Relaxed point defects in Cs2LiSbCl6 (Fm-3m)

Each is one defect in a periodic cell, named by the atoms that it adds and removes. Nearby atoms may have rearranged, and its site needn't be the most stable one. Unless it was free, the lattice is the bulk crystal's, which may come from another functional.

One interstitial H atom (Cl30Cs10HLi5Sb5, charge +1), loosely relaxed in r2SCAN+rVV10:
51
Lattice="0 10.4141 0 -10.4141 5.2071 -5.2071 -5.2071 5.2071 10.4141" pbc="T T T"
Cl -10.441 7.809 -5.141
Cl -5.236 5.213 -2.574
Cs -7.795 7.841 -2.578
Cl -10.401 10.42 -2.576
Cs -7.805 12.984 -2.592
Cl -10.322 15.64 -2.579
Li -5.167 5.204 -0.139
Sb -0.012 5.186 0.012
Cl -10.383 7.85 0.029
Cl -0.01 7.877 -0.003
Cl -12.964 10.406 -0.012
Li -10.426 10.422 -0.025
Cl -7.871 10.408 0.021
Sb -5.26 10.413 0.048
Cl -2.593 10.438 0.036
Cl -10.382 12.976 0.017
Cl -5.234 13.062 0.044
Cl -7.729 5.21 0.064
Cl -2.679 5.198 0.057
Cl -5.214 7.759 0.074
Sb -10.334 15.626 0.058
Li -0.267 10.271 0.305
Cs -12.947 13.142 2.55
Cs -2.59 2.59 2.637
Cs -7.812 7.81 2.617
Cs -2.574 7.822 2.621
Cl -10.401 10.414 2.582
Cs -7.81 13.014 2.618
Cs -12.985 18.119 2.579
Cl -5.21 5.18 2.69
Cl -5.253 10.434 2.687
Cl -10.353 15.623 2.7
H -14.29 10.484 3.88
Cl -13.282 10.466 5.041
Sb -5.185 5.212 5.143
Cl -10.399 7.774 5.214
Cl -5.206 7.841 5.159
Sb -10.335 10.417 5.177
Cl -7.877 10.394 5.223
Li -5.014 10.42 5.219
Cl -2.607 10.426 5.188
Cl -10.359 13.041 5.205
Cl -5.236 12.982 5.234
Cl -12.981 15.593 5.205
Li -10.391 15.639 5.261
Cl -7.806 15.638 5.271
Cl -5.255 10.367 7.735
Cl -10.423 15.606 7.804
Cs -7.844 7.815 7.868
Cs -7.828 13.011 7.87
Cl -5.041 5.304 8.091

One interstitial H atom (Cl30Cs10HLi5Sb5, charge -1), loosely relaxed in r2SCAN+rVV10:
51
Lattice="0 10.4141 0 -10.4141 5.2071 -5.2071 -5.2071 5.2071 10.4141" pbc="T T T"
Cl -5.242 5.236 -2.57
Cl -10.079 10.665 -2.596
Cl -10.368 15.58 -2.584
Cs -7.868 7.725 -2.5
Cs -7.724 13.14 -2.51
Cl -10.4 7.903 -0.056
Cl -12.901 10.408 -0.142
Li -10.386 10.452 -0.08
Cl -0.034 2.413 -0.013
Cl -7.788 5.211 0.049
Li -5.017 5.236 0.026
Cl -2.723 5.26 0.017
Cl -5.292 7.808 0.026
Cl -0.508 8.077 0.034
Sb -5.25 10.438 0.013
Cl -2.699 10.516 0.014
Cl -10.434 13.028 0.041
Cl -5.268 13.092 0.016
Sb -10.419 15.636 0
Cl -7.926 10.455 0.105
Cs -2.483 2.747 2.435
Cs -13.074 12.902 2.478
Cs -12.906 18.34 2.452
Cl -5.327 5.263 2.559
Cs -7.848 7.827 2.64
Cs -2.677 7.777 2.595
Cl -10.406 10.427 2.565
Cl -5.233 10.418 2.643
Cs -7.802 13.029 2.585
Cl -10.416 15.63 2.687
Cl -2.637 10.462 5.06
Cl -5.254 13.019 5.084
Sb -5.233 5.215 5.182
Cl -10.545 7.671 5.221
Cl -5.2 7.882 5.248
Cl -13 10.421 5.19
Sb -10.382 10.375 5.218
Li -5.152 10.457 5.234
Cl -10.117 12.929 5.194
Cl -12.811 14.759 5.185
Li -10.573 15.599 5.232
Sb -15.093 16.051 5.188
H -13.773 17.237 5.187
Cl -7.708 10.293 5.289
Cl -7.8 15.686 5.27
Cl -4.893 10.684 7.725
Cl -5.166 5.111 7.802
Cs -7.831 12.95 7.846
Cl -10.451 15.595 7.772
Cs -7.693 7.936 7.986
Li -5.191 5.303 10.366

One interstitial H atom (Cl30Cs10HLi5Sb5, atomic moments summing to 0.7 μB), loosely relaxed in r2SCAN+rVV10:
51
Lattice="0 10.4141 0 -10.4141 5.2071 -5.2071 -5.2071 5.2071 10.4141" pbc="T T T"
Cl -10.435 15.703 -2.679
Cs -7.827 7.813 -2.552
Cl -10.41 10.495 -2.593
Cs -7.819 13.081 -2.619
Cl -12.949 10.428 -0.054
Cl -7.859 10.466 -0.055
Cl -0.034 2.725 0.001
Cl -7.764 5.233 -0.04
Li -5.303 5.283 0.005
Cl -2.93 5.252 0.038
Sb -0.156 5.349 0.004
Cl -5.262 7.824 0
Cl -10.406 7.905 -0.014
Li -10.391 10.47 0.006
Sb -5.208 10.467 -0.003
Cl -2.563 10.472 0.004
Cl -10.412 13.032 -0.035
Cl -5.256 13.092 -0.024
Sb -10.41 15.677 -0.018
Cl -10.378 10.471 2.513
Cs -12.991 12.992 2.497
Cs -2.631 2.667 2.579
Cl -5.285 5.257 2.61
Cs -7.8 7.882 2.595
Cs -2.624 7.868 2.577
Cs -7.764 13.028 2.568
Cl -10.281 15.662 2.589
Cs -12.993 18.289 2.593
Cl -5.199 10.467 2.687
Cl -12.435 15.101 5.143
Sb -5.176 5.258 5.217
Cl -10.528 7.75 5.214
Cl -5.155 7.896 5.215
Cl -7.739 10.329 5.241
Li -15.61 10.55 5.201
Sb -10.367 10.466 5.202
Li -5.197 10.465 5.196
Cl -2.631 10.48 5.244
Cl -13.032 10.602 5.198
Cl -10.082 12.998 5.218
Cl -5.229 13.022 5.222
H -13.823 15.683 5.208
Li -10.16 15.813 5.193
Cl -15.582 18.385 5.217
Cl -7.802 15.726 5.268
Cl -10.425 10.467 7.799
Cl -5.182 10.492 7.796
Cl -10.367 15.652 7.814
Cl -5.178 5.275 7.891
Cs -7.81 7.884 7.86
Cs -7.773 13.045 7.882
